Relaxed crystal structures

SnBiAsTe (F-43m), relaxed in r2SCAN+rVV10:
{"group": "F-43m", "cell": {"a": 12.258}, "sites": [["Bi", "16e", 0.1154, 0.1154, 0.1154], ["As", "16e", 0.8749, 0.8749, 0.8749], ["Sn", "16e", 0.634, 0.634, 0.634], ["Te", "16e", 0.3773, 0.3773, 0.3773]]}

K3Al2As3 (F-43m), relaxed in r2SCAN+rVV10:
{"group": "F-43m", "cell": {"a": 13.529}, "sites": [["Al", "16e", 0.0709, 0.0709, 0.0709], ["As", "24f", 0.2228, 0, 0], ["K", "24g", 0.9924, 0.25, 0.25]]}

KRaAs (F-43m), relaxed in r2SCAN+rVV10:
{"group": "F-43m", "cell": {"a": 7.906}, "sites": [["Ra", "4a", 0, 0, 0], ["K", "4b", 0.5, 0.5, 0.5], ["As", "4c", 0.25, 0.25, 0.25]]}
